Relaxed structures: P4/nmm LaOF(001) on Cmce Ba2PdF6(100)

5 cells of LaOF(001) on 2 of Ba2PdF6(100), with [120] along [01-1]; the film is strained by −4.3% and −4.3% in the plane and +3.7% along its normal. The learned potential PET-MAD placed the film on the substrate, for up to three pairs of terminations. DFT then relaxed up to 6 Å on each side of the interface, with the rest of the substrate held and the rest of the film rigid, and the same atoms of each slab alone.

The interface (24 Ba, 112 F, 40 La, 40 O and 12 Pd atoms), relaxed in r2SCAN+rVV10:
228
Lattice="6.1398 6.141 0 -6.1398 6.141 0 0 0 64" pbc="T T F"
F -1.484 4.646 7.413
F -4.645 7.627 7.408
F 1.495 7.627 7.408
F -1.484 10.786 7.413
Ba 0.006 3.067 8.631
Ba -3.067 6.137 8.63
Ba 3.072 6.137 8.63
Ba 0.006 9.208 8.631
F -1 1 9.977
F -2.068 4.059 10.041
F -5.137 5.144 9.972
F 1.003 5.144 9.972
F -1 7.141 9.977
F -4.054 8.219 10.034
F 2.085 8.219 10.034
F -2.068 10.2 10.041
Pd -3.066 3.067 11.415
Pd -6.138 6.141 11.386
Pd 0.001 6.141 11.386
Pd -3.066 9.209 11.415
F 2.084 2.089 12.8
F -2.084 4.052 12.8
F -5.154 5.159 12.8
F 0.986 5.159 12.8
F -0.986 7.123 12.8
F 5.154 7.123 12.8
F 2.084 8.23 12.8
F -2.084 10.193 12.8
Ba 0 3.071 14.13
Ba -3.07 6.141 14.13
Ba 3.07 6.141 14.13
Ba 0 9.211 14.13
F -1.535 1.568 15.659
F -1.535 4.639 15.659
F 1.535 4.573 15.659
F 4.605 4.639 15.659
F -4.605 7.643 15.659
F 1.535 7.643 15.659
F -1.535 7.709 15.659
F 1.535 10.714 15.659
Ba 0 0 17.189
Ba -3.07 3.07 17.189
Ba 3.07 3.07 17.189
Ba 0 6.141 17.189
F 0.986 2.089 18.518
F -0.986 4.052 18.518
F -4.056 5.159 18.518
F 2.084 5.159 18.518
F -2.084 7.123 18.518
F 4.056 7.123 18.518
F 0.986 8.23 18.518
F -0.986 10.193 18.518
Pd 0 3.071 19.922
Pd -3.07 6.141 19.922
Pd 3.07 6.141 19.922
Pd 0 9.211 19.922
F 0.986 2.089 21.326
F -0.986 4.052 21.326
F -4.056 5.159 21.326
F 2.084 5.159 21.326
F -2.084 7.123 21.326
F 4.056 7.123 21.326
F 0.986 8.23 21.326
F -0.986 10.193 21.326
Ba 0 0 22.655
Ba -3.07 3.07 22.655
Ba 3.07 3.07 22.655
Ba 0 6.141 22.655
F -1.535 1.568 24.185
F -1.535 4.639 24.185
F 1.535 4.573 24.185
F 4.605 4.639 24.185
F -4.605 7.643 24.185
F 1.535 7.643 24.185
F -1.535 7.709 24.185
F 1.535 10.714 24.185
Ba 0 3.071 25.714
Ba -3.07 6.141 25.714
Ba 3.07 6.141 25.714
Ba 0 9.211 25.714
F 4.002 4.005 27.002
F 0.927 5.219 26.992
F 5.205 7.072 26.999
F 2.141 8.282 26.994
F 2.042 2.05 27.088
F -2.039 4.095 27.095
F -1.03 7.175 27.097
F 1.023 11.256 27.091
Pd -0.026 6.147 28.45
Pd -3.066 3.092 28.45
Pd -6.121 6.134 28.451
Pd -3.077 9.19 28.451
F -1.006 1.03 29.788
F 0.998 5.103 29.782
F 2.031 8.21 29.784
F -2.043 10.211 29.791
F -2.121 4.037 29.903
F -5.176 5.182 29.899
F -0.972 7.09 29.904
F -4.029 8.24 29.896
Ba 3.063 6.141 31.036
Ba -0.004 3.069 31.16
Ba -0.006 9.208 31.161
Ba -3.077 6.138 31.281
F 0.959 1.117 32.623
F -0.972 5.018 32.626
F -1.957 8.242 32.625
F 1.944 10.174 32.625
F 1.95 4.319 32.774
F 4.88 5.025 32.775
F 1.246 7.25 32.775
F 4.176 7.956 32.774
F -3.078 6.137 33.876
La 1.99 2.407 34.474
La -2.006 3.725 34.474
La 3.062 6.136 34.494
La -0.667 7.208 34.474
La 0.651 11.206 34.474
O -0.008 3.066 35.579
O -0.008 9.207 35.579
O 2.506 4.286 35.788
O 4.912 5.58 35.788
O 1.212 6.692 35.788
O 3.618 7.987 35.788
O -3.753 4.295 35.878
O -1.236 5.461 35.878
O -4.919 6.812 35.878
O -2.403 7.978 35.878
La -0.638 1.284 37.08
La 0.622 4.848 37.08
La 1.774 8.577 37.08
La -1.789 9.837 37.08
La -3.078 6.136 37.16
F -0.008 3.066 38.788
F -3.692 4.294 38.788
F 2.448 4.294 38.79
F -1.236 5.522 38.79
F 4.904 5.522 38.788
F -4.92 6.75 38.79
F 1.22 6.75 38.788
F -2.464 7.979 38.788
F 3.676 7.978 38.79
F -0.008 9.207 38.79
La 1.835 2.451 40.479
La -1.849 3.679 40.479
La 3.063 6.136 40.479
La -0.621 7.364 40.479
La 0.607 11.048 40.479
O -0.008 3.066 41.796
O -3.692 4.294 41.796
O 2.448 4.294 41.795
O -1.236 5.522 41.795
O 4.904 5.522 41.796
O -4.92 6.751 41.795
O 1.22 6.75 41.796
O -2.463 7.979 41.796
O 3.676 7.979 41.795
O -0.008 9.207 41.795
La -0.621 1.222 43.112
La 0.606 4.907 43.112
La -3.077 6.135 43.112
La 1.835 8.592 43.112
La -1.849 9.82 43.112
F -0.008 3.066 44.801
F -3.692 4.294 44.801
F 2.448 4.294 44.803
F -1.236 5.522 44.803
F 4.904 5.522 44.801
F -4.92 6.75 44.803
F 1.22 6.75 44.801
F -2.464 7.979 44.801
F 3.676 7.978 44.803
F -0.008 9.207 44.803
La 1.835 2.451 46.492
La -1.849 3.679 46.492
La 3.063 6.136 46.492
La -0.621 7.364 46.492
La 0.607 11.048 46.492
O -0.008 3.066 47.809
O -3.692 4.294 47.809
O 2.448 4.294 47.808
O -1.236 5.522 47.808
O 4.904 5.522 47.809
O -4.92 6.751 47.808
O 1.22 6.75 47.809
O -2.463 7.979 47.809
O 3.676 7.979 47.808
O -0.008 9.207 47.808
La -0.621 1.222 49.124
La 0.606 4.907 49.124
La -3.077 6.135 49.124
La 1.835 8.592 49.124
La -1.849 9.82 49.124
F -0.008 3.066 50.814
F -3.692 4.294 50.814
F 2.448 4.294 50.816
F -1.236 5.522 50.816
F 4.904 5.522 50.814
F -4.92 6.75 50.816
F 1.22 6.75 50.814
F -2.464 7.979 50.814
F 3.676 7.978 50.816
F -0.008 9.207 50.816
La 1.835 2.448 52.515
La -1.848 3.677 52.515
La 3.064 6.133 52.515
La -0.62 7.361 52.515
La 0.608 11.046 52.515
O -0.007 3.067 53.734
O -3.691 4.296 53.734
O 4.904 5.524 53.734
O 1.22 6.752 53.734
O -2.463 7.98 53.734
O 2.447 4.295 53.926
O -1.237 5.524 53.926
O -4.921 6.752 53.926
O 3.675 7.98 53.926
O -0.009 9.208 53.926
La -0.622 1.221 55.167
La 0.606 4.905 55.167
La -3.078 6.134 55.167
La 1.834 8.59 55.167
La -1.85 9.818 55.167
F 0.006 3.06 56.577
F -3.678 4.288 56.577
F 4.918 5.516 56.577
F 1.234 6.745 56.577
F -2.45 7.973 56.577

The strained slab of P4/nmm LaOF(001) alone (40 F, 40 La and 40 O atoms), relaxed in r2SCAN+rVV10:
120
Lattice="6.1398 6.141 0 -6.1398 6.141 0 0 0 38.4" pbc="T T F"
F -1.365 1.488 7.566
F -2.393 5.894 7.592
F 0.979 4.983 7.749
F 1.592 8.529 7.823
F -1.641 9.547 7.755
La 1.915 2.573 8.733
La -1.867 3.683 8.704
La 3.003 6.244 8.719
La -0.613 7.326 8.71
La 0.532 10.879 8.732
O -4.921 6.745 9.829
O 0.021 3.065 9.967
O -3.724 4.286 9.994
O 4.899 5.519 9.978
O -2.478 7.975 10.035
O 2.469 4.304 10.069
O -1.236 5.502 10.092
O 1.214 6.754 10.093
O 3.672 8.001 10.11
O -0.024 9.195 10.125
La -0.591 1.214 11.277
La -3.105 6.132 11.296
La 0.598 4.905 11.365
La 1.837 8.591 11.395
La -1.857 9.827 11.374
F -0.01 3.064 13.031
F -3.694 4.292 13.031
F 2.446 4.292 13.034
F -1.238 5.52 13.034
F 4.901 5.52 13.031
F -4.922 6.748 13.034
F 1.217 6.748 13.031
F -2.466 7.976 13.031
F 3.674 7.976 13.034
F -0.01 9.204 13.034
La 1.833 2.449 14.723
La -1.851 3.677 14.723
La 3.06 6.133 14.723
La -0.623 7.361 14.723
La 0.605 11.046 14.723
O -0.01 3.064 16.039
O -3.694 4.292 16.039
O 2.446 4.292 16.038
O -1.238 5.52 16.038
O 4.902 5.52 16.039
O -4.922 6.748 16.038
O 1.218 6.748 16.039
O -2.466 7.976 16.039
O 3.674 7.976 16.038
O -0.01 9.205 16.038
La -0.624 1.22 17.355
La 0.604 4.905 17.355
La -3.08 6.133 17.355
La 1.832 8.589 17.355
La -1.852 9.818 17.355
F -0.01 3.064 19.044
F -3.694 4.292 19.044
F 2.446 4.292 19.046
F -1.238 5.52 19.046
F 4.901 5.52 19.044
F -4.922 6.748 19.046
F 1.217 6.748 19.044
F -2.466 7.976 19.044
F 3.674 7.976 19.046
F -0.01 9.204 19.046
La 1.833 2.449 20.735
La -1.851 3.677 20.735
La 3.06 6.133 20.735
La -0.623 7.361 20.735
La 0.605 11.046 20.735
O -0.01 3.064 22.052
O -3.694 4.292 22.052
O 2.446 4.292 22.051
O -1.238 5.52 22.051
O 4.902 5.52 22.052
O -4.922 6.748 22.051
O 1.218 6.748 22.052
O -2.466 7.976 22.052
O 3.674 7.976 22.051
O -0.01 9.205 22.051
La -0.624 1.22 23.368
La 0.604 4.905 23.368
La -3.08 6.133 23.368
La 1.832 8.589 23.368
La -1.852 9.818 23.368
F -0.01 3.064 25.057
F -3.694 4.292 25.057
F 2.446 4.292 25.059
F -1.238 5.52 25.059
F 4.901 5.52 25.057
F -4.922 6.748 25.059
F 1.217 6.748 25.057
F -2.466 7.976 25.057
F 3.674 7.976 25.059
F -0.01 9.204 25.059
La 1.833 2.446 26.759
La -1.851 3.674 26.759
La 3.061 6.131 26.759
La -0.623 7.359 26.759
La 0.605 11.043 26.759
O -0.01 3.065 27.978
O -3.694 4.293 27.978
O 4.902 5.521 27.978
O 1.218 6.75 27.978
O -2.466 7.978 27.978
O 2.445 4.293 28.17
O -1.239 5.521 28.17
O -4.923 6.75 28.17
O 3.673 7.978 28.17
O -0.011 9.206 28.17
La -0.624 1.219 29.41
La 0.604 4.903 29.41
La -3.08 6.131 29.41
La 1.832 8.588 29.41
La -1.852 9.816 29.41
F 0.004 3.058 30.82
F -3.68 4.286 30.82
F 4.916 5.514 30.82
F 1.232 6.742 30.82
F -2.452 7.971 30.82
